Relaxed structures: I-4 Ni3P(110) on Fd-3m ScNi2(111)

4 cells of Ni3P(110) on 5 of ScNi2(111), with [001] along [1-21]; the film is strained by −3.0% and −3.4% in the plane and +3.9% along its normal. The learned potential PET-MAD placed the film on the substrate, for up to three pairs of terminations. DFT then relaxed up to 6 Å on each side of the interface, with the rest of the substrate held and the rest of the film rigid, and the same atoms of each slab alone.

The interface (156 Ni, 32 P and 30 Sc atoms), relaxed in r2SCAN+rVV10:
218
Lattice="0 8.3745 0 -12.0875 -4.1872 0 0 0 38.4" pbc="T T F"
Ni -10.864 -2.106 7.637
Ni -8.479 -2.106 7.637
Ni -7.254 0.017 7.637
Ni -2.419 0.017 7.637
Ni -10.897 2.081 7.637
Ni -8.446 2.081 7.637
Ni -6.062 2.082 7.637
Ni -3.611 2.081 7.637
Ni -1.227 2.082 7.637
Ni -9.672 4.204 7.637
Ni -4.837 4.204 7.637
Ni -0.002 4.204 7.637
Ni -6.029 6.269 7.637
Ni -3.644 6.269 7.637
Ni -1.194 6.269 7.637
Sc -9.671 -0.003 8.761
Sc -4.836 -0.003 8.761
Sc -7.254 4.185 8.761
Sc -2.419 4.185 8.761
Sc -0.001 8.372 8.761
Ni -7.253 -1.397 9.512
Ni -9.671 2.79 9.512
Ni -4.836 2.79 9.512
Ni -0.001 2.79 9.512
Ni -2.418 6.978 9.512
Sc -9.671 -2.793 9.935
Sc -7.253 1.394 9.935
Sc -2.418 1.394 9.935
Sc -4.835 5.581 9.935
Sc -0.001 5.581 9.935
Ni -12.086 -2.797 11.44
Ni -10.873 -0.696 11.438
Ni -8.464 -0.696 11.442
Ni -6.038 -0.696 11.438
Ni -3.629 -0.696 11.442
Ni -9.668 1.39 11.44
Ni -4.833 1.39 11.44
Ni -10.882 3.491 11.442
Ni -8.456 3.492 11.438
Ni -6.046 3.491 11.442
Ni -3.621 3.492 11.438
Ni -1.212 3.491 11.442
Ni -7.251 5.577 11.44
Ni -2.416 5.577 11.44
Ni -1.203 7.679 11.438
Sc -9.667 -2.753 12.908
Sc -7.2 1.404 12.907
Sc -2.431 1.395 12.913
Sc -4.829 5.541 12.898
Sc -0.025 5.566 12.898
Ni -12.082 -4.174 13.385
Ni -9.682 -0.017 13.392
Ni -4.82 0.003 13.429
Ni -7.249 4.199 13.376
Ni -2.432 4.163 13.394
Sc -9.672 2.791 13.713
Sc -7.21 -1.39 13.864
Sc -0.015 2.794 13.903
Sc -2.441 6.976 13.861
Sc -4.806 2.788 14.04
Ni -10.84 -3.459 15.343
Ni -8.467 0.725 15.285
Ni -12.066 2.792 15.307
Ni -7.196 2.799 15.312
Ni -6.006 4.922 15.313
Ni -1.196 4.885 15.315
Ni -8.454 4.965 15.318
Ni -9.7 -1.357 15.416
Ni -4.819 -1.414 15.407
Ni -10.885 0.711 15.364
Ni -6.03 0.688 15.424
Ni -1.171 0.706 15.362
Ni -2.402 2.751 15.38
Ni -3.628 4.885 15.363
Ni -3.605 0.672 15.457
Sc -9.506 2.872 16.488
Sc -7.496 -1.217 16.784
Sc -2.305 7.045 16.772
Sc -11.993 -1.447 16.894
Sc -4.881 2.462 17.162
Ni -7.381 1.445 17.328
Ni -0.083 5.601 17.297
Ni -2.275 1.35 17.402
Ni -4.836 5.454 17.368
Ni -9.646 -2.75 17.537
Sc -7.177 4.293 17.502
Sc -2.484 4.107 17.6
Sc -11.722 4.012 17.683
Sc -4.78 -0.457 17.892
Sc -9.88 0.471 17.94
Ni -9.213 3.294 19.128
P -1.251 6.263 19.091
P -7.442 0.195 19.151
Ni -6.719 -1.98 19.276
P -1.454 2.259 19.334
Ni -0.422 4.166 19.257
Ni -3.273 5.683 19.318
Ni -9.04 -1.23 19.47
Ni -1.158 0.081 19.483
Ni -3.371 1.216 19.497
Ni -6.846 2.317 19.507
Ni -11.338 -2.213 19.605
Ni -5.267 4.322 19.589
Ni -11.256 2.03 19.786
P -7.468 4.377 20.025
Ni -5.513 0.149 20.141
P -10.928 4.147 20.331
P -4.882 2.328 20.42
P -10.696 -0.121 20.467
Ni -2.933 3.467 20.519
P -4.889 6.425 20.484
Ni -8.903 1.173 20.608
Ni -3.079 -0.759 20.793
Ni -9.181 -3.069 20.866
Ni -1.573 5.473 21.234
Ni -7.588 -0.784 21.525
Ni -1.704 1.299 21.543
Ni -0.439 3.349 21.57
Ni -0.499 7.574 21.611
Ni -6.512 5.468 21.669
Ni -6.516 1.409 21.831
Ni -7.795 3.313 21.867
Ni -3.959 1.254 22.149
Ni -3.79 5.453 22.146
Ni -11.271 -2.97 22.225
Ni -11.222 1.155 22.212
Ni -10.086 3.228 22.166
Ni -9.862 -0.969 22.25
Ni -5.125 3.443 22.271
Ni -5.17 -0.845 22.37
Ni -2.606 3.389 22.995
Ni -2.606 -0.789 23.112
Ni -8.704 1.259 23.096
Ni -8.673 -2.917 23.195
P -0.862 6.27 23.304
P -0.829 2.148 23.389
P -6.894 0.079 23.471
P -6.845 4.304 23.527
Ni -6.455 -2.003 24.149
Ni -0.436 0.008 24.095
P -10.319 0.228 24.08
P -4.228 2.387 24.055
Ni -0.422 4.219 24.093
P -10.335 4.399 24.059
P -4.231 6.557 24.105
Ni -6.45 2.197 24.157
Ni -10.937 2.29 24.446
Ni -10.907 -1.883 24.472
Ni -8.557 -0.882 24.541
Ni -4.832 0.298 24.507
Ni -2.486 1.23 24.498
Ni -8.57 3.283 24.51
Ni -4.823 4.465 24.503
Ni -2.486 5.388 24.497
Ni -9.179 -2.984 25.883
Ni -3.135 -0.89 25.883
Ni -6.821 0.248 25.879
Ni -9.179 1.203 25.883
Ni -0.777 2.342 25.879
Ni -3.135 3.297 25.883
Ni -6.821 4.436 25.879
Ni -0.777 6.529 25.879
Ni -11.27 0.076 26.235
Ni -5.226 2.17 26.235
Ni -11.27 4.263 26.235
Ni -5.226 6.357 26.235
P -7.42 -1.844 26.291
P -1.376 0.25 26.291
P -7.42 2.343 26.291
P -1.376 4.437 26.291
P -10.864 -2.008 26.89
P -4.821 0.085 26.89
P -10.864 2.179 26.89
P -4.821 4.273 26.89
Ni -9.052 -0.808 27.225
Ni -3.008 1.286 27.225
Ni -9.052 3.38 27.225
Ni -3.008 5.473 27.225
Ni -6.509 -0.864 28.09
Ni -0.465 1.23 28.09
Ni -6.509 3.324 28.09
Ni -0.465 5.417 28.09
Ni -7.713 1.212 28.202
Ni -1.67 3.305 28.202
Ni -7.713 5.399 28.202
Ni -1.67 7.493 28.202
Ni -10.012 -2.943 28.644
Ni -11.222 -0.82 28.642
Ni -3.969 -0.85 28.644
Ni -10.012 1.244 28.644
Ni -5.178 1.274 28.642
Ni -3.969 3.338 28.644
Ni -11.222 3.367 28.642
Ni -5.178 5.461 28.642
Ni -8.723 -0.824 29.6
Ni -2.679 1.269 29.6
Ni -8.723 3.363 29.6
Ni -2.679 5.456 29.6
P -6.904 -1.944 30.037
P -0.86 0.15 30.037
P -6.904 2.243 30.037
P -0.86 4.337 30.037
Ni -6.394 0.127 30.452
Ni -0.351 2.22 30.452
Ni -6.394 4.314 30.452
Ni -0.351 6.407 30.452
P -10.313 -1.847 30.675
P -4.269 0.247 30.675
P -10.313 2.341 30.675
P -4.269 4.434 30.675
Ni -10.94 0.219 30.83
Ni -8.586 1.167 30.761
Ni -4.896 2.313 30.83
Ni -2.543 3.26 30.761
Ni -10.94 4.406 30.83
Ni -8.586 5.354 30.761
Ni -4.896 6.5 30.83
Ni -2.543 7.448 30.761

The strained slab of I-4 Ni3P(110) alone (96 Ni and 32 P atoms), relaxed in r2SCAN+rVV10:
128
Lattice="0 8.3745 0 -12.0875 -4.1872 0 0 0 25.6" pbc="T T F"
Ni -6.79 -1.911 7.124
Ni -0.746 0.183 7.124
Ni -6.79 2.276 7.124
Ni -0.746 4.37 7.124
Ni -9.167 -0.947 7.175
P -7.439 0.217 7.205
Ni -3.123 1.146 7.175
P -1.395 2.311 7.205
Ni -9.167 3.24 7.175
P -7.439 4.405 7.206
Ni -3.123 5.333 7.176
P -1.395 6.498 7.205
Ni -11.375 -1.981 7.551
Ni -5.331 0.112 7.551
Ni -11.375 2.206 7.551
Ni -5.331 4.3 7.551
P -10.827 0.139 7.919
P -4.783 2.233 7.919
P -10.827 4.326 7.919
P -4.784 6.42 7.919
Ni -9.002 -2.931 8.341
Ni -2.958 -0.838 8.341
Ni -9.002 1.256 8.34
Ni -2.958 3.35 8.341
Ni -7.693 -0.846 9.265
Ni -1.649 1.247 9.265
Ni -6.508 1.282 9.338
Ni -7.693 3.341 9.265
Ni -0.464 3.375 9.338
Ni -1.649 5.435 9.265
Ni -6.508 5.469 9.338
Ni -0.464 7.562 9.338
Ni -9.993 -0.882 9.75
Ni -3.949 1.212 9.75
Ni -9.993 3.305 9.75
Ni -3.949 5.399 9.75
Ni -11.225 -2.952 9.874
Ni -5.181 -0.858 9.874
Ni -11.225 1.235 9.874
Ni -5.181 3.329 9.874
Ni -8.685 -2.891 10.73
Ni -2.641 -0.798 10.73
Ni -8.685 1.296 10.73
Ni -2.641 3.39 10.73
P -6.886 0.08 11.076
P -0.842 2.173 11.076
P -6.886 4.267 11.076
P -0.842 6.361 11.076
Ni -6.466 -2.021 11.743
Ni -0.422 0.073 11.743
P -10.31 0.248 11.665
Ni -6.466 2.166 11.743
P -4.266 2.342 11.665
Ni -0.422 4.26 11.743
P -10.31 4.436 11.665
P -4.266 6.529 11.665
Ni -10.896 -1.847 12.093
Ni -8.558 -0.882 12.131
Ni -4.852 0.247 12.093
Ni -2.514 1.212 12.131
Ni -10.896 2.341 12.093
Ni -8.558 3.305 12.131
Ni -4.852 4.434 12.093
Ni -2.514 5.399 12.131
Ni -9.181 -2.986 13.493
Ni -3.137 -0.893 13.493
Ni -6.823 0.246 13.489
Ni -9.181 1.201 13.493
Ni -0.779 2.34 13.489
Ni -3.137 3.295 13.493
Ni -6.823 4.433 13.489
Ni -0.779 6.527 13.489
Ni -11.272 0.074 13.845
Ni -5.228 2.167 13.845
Ni -11.272 4.261 13.845
Ni -5.228 6.355 13.845
P -7.422 -1.847 13.902
P -1.378 0.247 13.902
P -7.422 2.341 13.902
P -1.378 4.434 13.902
P -10.866 -2.01 14.5
P -4.823 0.083 14.5
P -10.866 2.177 14.5
P -4.823 4.27 14.5
Ni -9.054 -0.81 14.835
Ni -3.01 1.284 14.835
Ni -9.054 3.377 14.835
Ni -3.01 5.471 14.835
Ni -6.511 -0.866 15.7
Ni -0.467 1.228 15.7
Ni -6.511 3.321 15.7
Ni -0.467 5.415 15.7
Ni -7.715 1.209 15.812
Ni -1.672 3.303 15.812
Ni -7.715 5.397 15.812
Ni -1.672 7.49 15.812
Ni -10.014 -2.945 16.254
Ni -3.971 -0.852 16.254
Ni -11.223 -0.822 16.252
Ni -10.014 1.242 16.254
Ni -5.18 1.271 16.252
Ni -3.971 3.336 16.254
Ni -11.223 3.365 16.252
Ni -5.18 5.458 16.252
Ni -8.725 -0.827 17.21
Ni -2.681 1.267 17.21
Ni -8.725 3.36 17.21
Ni -2.681 5.454 17.21
P -6.906 -1.946 17.647
P -0.862 0.147 17.647
P -6.906 2.241 17.647
P -0.862 4.335 17.647
Ni -6.396 0.124 18.062
Ni -0.352 2.218 18.062
Ni -6.396 4.311 18.062
Ni -0.352 6.405 18.062
P -10.315 -1.849 18.285
P -4.271 0.245 18.285
P -10.315 2.338 18.285
P -4.271 4.432 18.285
Ni -10.942 0.217 18.441
Ni -8.588 1.164 18.371
Ni -4.898 2.31 18.441
Ni -2.545 3.258 18.371
Ni -10.942 4.404 18.441
Ni -8.588 5.352 18.371
Ni -4.898 6.497 18.441
Ni -2.545 7.445 18.371

The interface (156 Ni, 32 P and 30 Sc atoms), relaxed in r2SCAN+rVV10:
218
Lattice="0 8.3745 0 -12.0875 -4.1872 0 0 0 38.4" pbc="T T F"
Sc -9.668 -0.005 7.54
Sc -4.833 -0.005 7.54
Sc -12.086 4.183 7.54
Sc -7.251 4.183 7.54
Sc -2.416 4.183 7.54
Ni -12.085 -1.398 8.031
Ni -7.25 -1.398 8.031
Ni -9.667 2.789 8.031
Ni -4.832 2.789 8.031
Ni -2.415 6.976 8.031
Sc -9.666 -2.794 8.606
Sc -12.084 1.393 8.606
Sc -7.248 1.393 8.606
Sc -2.413 1.393 8.606
Sc -4.831 5.581 8.606
Ni -10.877 -0.698 9.977
Ni -8.466 -0.697 9.977
Ni -6.042 -0.698 9.977
Ni -3.631 -0.697 9.977
Ni -9.669 1.389 9.977
Ni -4.834 1.389 9.977
Ni 0.001 1.389 9.977
Ni -10.883 3.49 9.977
Ni -8.46 3.489 9.977
Ni -6.048 3.49 9.977
Ni -3.625 3.489 9.977
Ni -1.213 3.49 9.977
Ni -7.252 5.576 9.977
Ni -2.417 5.576 9.977
Ni -1.207 7.676 9.977
Sc -9.67 -2.792 11.52
Sc -7.253 1.396 11.52
Sc -2.418 1.396 11.52
Sc -4.835 5.583 11.52
Sc 0 5.583 11.52
Ni -9.671 0.001 11.956
Ni -4.836 0.001 11.956
Ni -0.001 0.001 11.956
Ni -7.253 4.188 11.956
Ni -2.418 4.188 11.956
Sc -7.253 -1.395 12.457
Sc -9.67 2.792 12.457
Sc -4.835 2.792 12.457
Sc 0 2.792 12.457
Sc -2.417 6.979 12.457
Ni -10.874 -3.498 13.907
Ni -9.656 -1.387 13.911
Ni -4.842 -1.379 13.915
Ni -10.86 0.688 13.934
Ni -6.028 0.692 13.936
Ni -3.632 0.701 13.884
Ni -1.2 0.69 13.892
Ni -7.229 2.798 13.93
Ni -2.418 2.806 13.901
Ni -8.446 4.876 13.9
Ni -6.048 4.885 13.941
Ni -1.219 4.883 13.929
Ni -8.446 0.696 13.952
Ni -12.081 2.782 13.957
Ni -3.63 4.893 13.953
Sc -12.084 -1.392 15.403
Sc -7.238 -1.398 15.434
Sc -9.602 2.78 15.399
Sc -4.816 2.78 15.42
Sc -2.47 7.026 15.383
Ni -9.64 -2.8 15.803
Ni -2.417 1.394 15.782
Ni -7.173 1.437 15.911
Ni 0.001 5.495 15.892
Ni -4.879 5.66 15.896
Sc -12.072 4.144 16.55
Sc -9.722 0.011 16.717
Sc -2.341 4.255 16.673
Sc -4.872 0.016 16.812
Sc -7.199 4.171 16.765
Ni -1.189 2.15 17.623
Ni -4.816 4.155 17.648
Ni -10.913 -2.15 17.663
Ni -8.424 -2.099 17.69
Ni -7.335 -0.037 17.714
Ni -2.347 0.058 17.714
Ni -10.86 2.103 17.72
Ni -3.548 2.165 17.675
Ni -9.659 4.201 17.729
Ni -1.214 6.346 17.713
Ni -3.574 6.376 17.744
Ni -8.44 2.133 17.766
Ni -6.019 1.971 18.15
Ni -6.024 6.234 18.142
Ni -12.017 -0.03 18.178
Ni -9.787 -1.204 19.526
Ni -3.818 0.748 19.559
P -4.464 2.849 19.637
Ni -6.199 4.101 19.596
Ni -3.767 4.949 19.627
P -10.479 -3.394 19.716
P -4.474 -1.364 19.741
Ni -6.147 -0.105 19.69
P -10.487 0.807 19.703
Ni -0.107 1.99 19.69
Ni -9.816 2.902 19.703
Ni -2.268 3.017 19.756
Ni -0.123 6.204 19.764
Ni -8.308 0.944 19.877
Ni -8.327 5.158 19.864
Ni -2.31 7.19 19.867
P -7.844 -1.157 20.5
P -1.805 0.901 20.452
P -7.815 3.039 20.487
P -1.788 5.072 20.466
Ni -12.034 -0.213 20.901
Ni -5.995 1.909 20.874
Ni -12.035 4.014 20.911
Ni -6.045 6.058 20.899
Ni -3.458 1.884 21.703
Ni -10.687 -2.269 21.764
Ni -9.509 -0.202 21.758
Ni -4.669 -0.186 21.784
Ni -10.722 1.916 21.819
Ni -9.483 3.994 21.801
Ni -4.681 3.983 21.759
Ni -3.481 6.055 21.764
Ni -6.953 -0.163 22.296
Ni -2.15 -0.204 22.347
Ni -0.904 1.917 22.268
Ni -6.953 4.023 22.292
Ni -2.144 3.973 22.342
Ni -0.932 6.105 22.275
Ni -8.185 -2.286 22.377
Ni -8.182 1.898 22.361
Ni -11.672 -0.256 23.25
Ni -5.628 1.838 23.231
Ni -11.672 3.931 23.26
Ni -5.63 6.024 23.251
P -3.829 3.043 23.534
P -9.884 -3.225 23.578
P -3.828 -1.145 23.562
P -9.871 0.953 23.572
P -7.258 -1.309 24.191
Ni -9.461 -1.126 24.223
P -1.222 0.785 24.169
Ni -3.414 0.971 24.206
P -7.258 2.874 24.183
Ni -9.458 3.058 24.23
P -1.218 4.97 24.175
Ni -3.41 5.144 24.217
Ni -11.557 -2.268 24.637
Ni -5.501 -0.171 24.622
Ni -7.853 0.79 24.589
Ni -11.551 1.916 24.628
Ni -1.814 2.886 24.571
Ni -5.5 4.007 24.618
Ni -7.851 4.974 24.59
Ni -1.81 7.073 24.582
Ni -9.823 0.783 25.985
Ni -6.138 1.922 25.989
Ni -3.78 2.877 25.985
Ni -0.094 4.016 25.989
Ni -9.823 4.97 25.985
Ni -6.138 6.109 25.989
Ni -3.78 7.064 25.985
Ni -0.094 8.203 25.989
Ni -8.228 -1.138 26.34
Ni -2.184 0.956 26.34
Ni -8.228 3.049 26.34
Ni -2.184 5.143 26.34
P -10.422 -1.311 26.397
P -4.379 0.782 26.397
P -10.422 2.876 26.397
P -4.379 4.97 26.397
P -7.823 0.946 26.996
P -1.779 3.04 26.996
P -7.823 5.133 26.996
P -1.779 7.227 26.996
Ni -12.054 -2.348 27.331
Ni -6.01 -0.254 27.331
Ni -12.054 1.839 27.331
Ni -6.01 3.933 27.331
Ni -9.511 -2.292 28.196
Ni -3.468 -0.198 28.196
Ni -9.511 1.895 28.196
Ni -3.468 3.989 28.196
Ni -10.716 -0.18 28.308
Ni -4.672 1.914 28.308
Ni -10.716 4.007 28.308
Ni -4.672 6.101 28.308
Ni -6.971 -2.306 28.75
Ni -8.18 -0.242 28.748
Ni -0.927 -0.212 28.75
Ni -6.971 1.881 28.75
Ni -2.136 1.852 28.748
Ni -8.18 3.945 28.748
Ni -0.927 3.975 28.75
Ni -2.136 6.039 28.748
Ni -11.725 -2.331 29.706
Ni -5.682 -0.238 29.706
Ni -11.725 1.856 29.706
Ni -5.682 3.95 29.706
P -9.906 -1.212 30.143
P -3.862 0.882 30.143
P -9.906 2.976 30.143
P -3.862 5.069 30.143
Ni -9.397 0.905 30.558
Ni -3.353 2.999 30.558
Ni -9.397 5.093 30.558
Ni -3.353 7.186 30.558
P -7.271 0.785 30.781
P -1.227 2.878 30.781
P -7.271 4.972 30.781
P -1.227 7.066 30.781
Ni -7.899 -1.281 30.936
Ni -11.589 -0.135 30.866
Ni -1.855 0.813 30.936
Ni -5.545 1.958 30.866
Ni -7.899 2.906 30.936
Ni -11.589 4.052 30.866
Ni -1.855 5 30.936
Ni -5.545 6.146 30.866

The interface (156 Ni, 32 P and 30 Sc atoms), relaxed in r2SCAN+rVV10:
218
Lattice="0 8.3745 0 -12.0875 -4.1872 0 0 0 38.4" pbc="T T F"
Ni -12.084 -1.394 7.259
Ni -7.249 -1.394 7.259
Ni -9.666 2.793 7.259
Ni -4.831 2.793 7.259
Ni -2.414 6.981 7.259
Sc -9.665 -2.797 7.633
Sc -12.083 1.39 7.633
Sc -7.248 1.39 7.633
Sc -2.413 1.39 7.633
Sc -4.83 5.577 7.633
Ni -10.877 -0.703 9.139
Ni -8.46 -0.696 9.137
Ni -6.042 -0.703 9.139
Ni -3.625 -0.696 9.137
Ni -9.672 1.394 9.139
Ni -4.837 1.394 9.139
Ni -0.002 1.394 9.139
Ni -10.878 3.492 9.137
Ni -8.459 3.484 9.139
Ni -6.043 3.492 9.137
Ni -3.624 3.484 9.139
Ni -1.208 3.492 9.137
Ni -7.254 5.582 9.139
Ni -2.419 5.582 9.139
Ni -1.207 7.671 9.139
Sc -9.669 -2.796 10.586
Sc -7.252 1.391 10.586
Sc -2.417 1.391 10.586
Sc -4.834 5.579 10.586
Sc 0.001 5.579 10.586
Ni -9.67 -0.001 11.081
Ni -4.835 -0.001 11.081
Ni -7.252 4.186 11.081
Ni -2.417 4.186 11.081
Ni 0 8.373 11.081
Sc -7.252 -1.399 11.542
Sc -9.67 2.788 11.542
Sc -4.835 2.788 11.542
Sc 0 2.788 11.542
Sc -2.417 6.975 11.542
Ni -9.658 -1.401 13.038
Ni -10.879 0.687 13.017
Ni -3.649 0.692 13.03
Ni -1.217 0.691 13.026
Ni -7.254 2.791 13.038
Ni -2.424 2.779 13.022
Ni -8.448 4.879 13.045
Ni -3.641 4.88 13.013
Ni -1.214 4.88 12.997
Ni -0.005 6.97 13.022
Ni -10.868 -3.494 13.052
Ni -4.845 -1.39 13.05
Ni -8.456 0.69 13.06
Ni -6.043 0.688 13.05
Ni -6.046 4.874 13.062
Sc -12.059 -1.433 14.492
Sc -7.215 -1.413 14.522
Sc -4.878 2.742 14.516
Sc -9.656 2.78 14.493
Sc -2.486 7.005 14.5
Ni -0.024 5.545 14.939
Ni -9.605 -2.785 15.026
Ni -7.222 1.433 15.022
Ni -2.453 1.37 14.976
Ni -4.789 5.583 15.006
Sc -2.41 4.167 15.385
Sc -0.024 8.339 15.448
Sc -9.692 -0.015 15.501
Sc -7.277 4.163 15.62
Sc -4.833 0.029 15.793
Ni -7.367 -0.066 16.827
Ni -1.233 2.105 16.839
Ni -10.885 -2.096 16.901
Ni -5.998 -2.056 16.907
Ni -10.948 2.037 16.851
Ni -8.505 2.01 16.947
Ni -3.667 2.088 16.921
Ni -4.808 4.136 16.87
Ni -9.72 4.164 16.902
Ni -0.023 4.163 16.921
Ni -1.221 6.244 16.862
Ni -2.38 -0.028 16.951
Ni -3.592 6.244 16.998
Ni -8.437 -2.167 17.134
Ni -6.122 2.088 17.116
Sc -2.493 4.162 18.31
Sc -0.008 0.151 18.414
Sc -9.735 -0.156 18.553
P -9.876 2.664 18.608
Sc -6.553 4.606 18.628
Ni -2.419 1.546 18.892
Ni -0.11 2.749 18.883
Sc -6.135 -0.21 18.978
Ni -11.989 1.477 19.038
Ni -2.115 6.933 18.966
Ni -4.814 2.45 19.168
Ni -7.709 2.347 19.307
Ni -9.331 4.668 19.276
Ni -4.373 6.32 19.402
P -3.608 -0.006 19.861
P -10.528 -2.079 20.191
Ni -8.208 -1.759 20.183
P -4.387 4.32 20.293
Ni -9.787 1.576 20.445
Ni -2.106 4.826 20.542
Ni -1.45 0.255 20.638
Ni -11.202 3.588 20.625
P -7.972 0.42 20.703
P -1.597 2.593 20.685
P -7.829 4.346 20.844
P -0.828 6.564 20.846
Ni -11.943 -0.3 20.973
Ni -6.162 1.567 21.085
Ni -6.082 5.654 21.079
Ni -3.466 1.476 21.519
Ni -4.772 -0.588 21.656
Ni -9.68 -0.615 21.851
Ni -3.733 5.68 22.03
Ni -9.445 3.596 22.097
Ni -10.845 -2.821 22.16
Ni -4.768 3.402 22.185
Ni -10.976 1.474 22.378
Ni -7.042 -0.601 22.462
Ni -8.266 -2.655 22.618
Ni -2.365 -0.66 22.616
Ni -8.375 1.466 22.624
Ni -1.052 1.525 22.606
Ni -2.366 3.541 22.629
Ni -7.044 3.533 22.669
Ni -1.183 5.599 22.713
Ni -11.906 3.618 23.238
Ni -5.809 1.514 23.438
Ni -11.87 -0.572 23.451
Ni -5.803 5.781 23.487
P -4.025 0.339 23.567
P -10.022 -1.676 23.796
P -10.054 2.53 23.923
P -3.997 4.569 23.867
P -7.446 0.531 24.424
Ni -3.634 2.358 24.413
Ni -9.663 0.365 24.48
P -1.425 2.632 24.479
Ni -9.625 4.599 24.456
P -7.421 4.752 24.48
Ni -3.602 6.661 24.474
P -1.399 6.868 24.485
Ni -11.743 -2.718 24.835
Ni -8.046 -1.539 24.85
Ni -5.675 -0.572 24.848
Ni -2.037 0.528 24.837
Ni -11.761 1.5 24.888
Ni -8.044 2.627 24.851
Ni -5.677 3.571 24.869
Ni -2.015 4.715 24.884
Ni -10.032 -1.54 26.245
Ni -3.989 0.554 26.245
Ni -6.347 1.509 26.25
Ni -10.032 2.648 26.245
Ni -0.303 3.603 26.25
Ni -3.989 4.741 26.245
Ni -6.347 5.696 26.25
Ni -0.303 7.79 26.25
Ni -8.437 0.382 26.601
Ni -2.393 2.475 26.601
Ni -8.437 4.569 26.601
Ni -2.393 6.663 26.601
P -10.631 -3.632 26.658
P -4.588 -1.538 26.658
P -10.631 0.555 26.658
P -4.588 2.649 26.658
P -8.032 -1.702 27.256
P -1.988 0.391 27.256
P -8.032 2.485 27.256
P -1.988 4.578 27.256
Ni -6.219 -0.502 27.591
Ni -0.176 1.592 27.591
Ni -6.219 3.685 27.591
Ni -0.176 5.779 27.591
Ni -9.72 -2.651 28.457
Ni -3.676 -0.558 28.457
Ni -9.72 1.536 28.457
Ni -3.676 3.629 28.457
Ni -10.925 -0.576 28.569
Ni -4.881 1.517 28.569
Ni -10.925 3.611 28.569
Ni -4.881 5.705 28.569
Ni -8.389 -0.515 29.008
Ni -7.18 1.55 29.01
Ni -2.345 1.579 29.008
Ni -1.136 3.643 29.01
Ni -8.389 3.673 29.008
Ni -7.18 5.737 29.01
Ni -2.345 5.766 29.008
Ni -1.136 7.831 29.01
Ni -11.934 -2.612 29.967
Ni -5.891 -0.519 29.967
Ni -11.934 1.575 29.967
Ni -5.891 3.669 29.967
P -10.115 0.455 30.403
P -4.072 2.549 30.403
P -10.115 4.643 30.403
P -4.072 6.736 30.403
Ni -9.606 -1.661 30.819
Ni -3.562 0.432 30.819
Ni -9.606 2.526 30.819
Ni -3.562 4.619 30.819
P -7.48 -1.541 31.041
P -1.436 0.553 31.041
P -7.48 2.646 31.041
P -1.436 4.74 31.041
Ni -11.798 -0.621 31.127
Ni -5.754 1.472 31.127
Ni -11.798 3.566 31.127
Ni -5.754 5.66 31.127
Ni -8.108 0.525 31.197
Ni -2.064 2.618 31.197
Ni -8.108 4.712 31.197
Ni -2.064 6.806 31.197
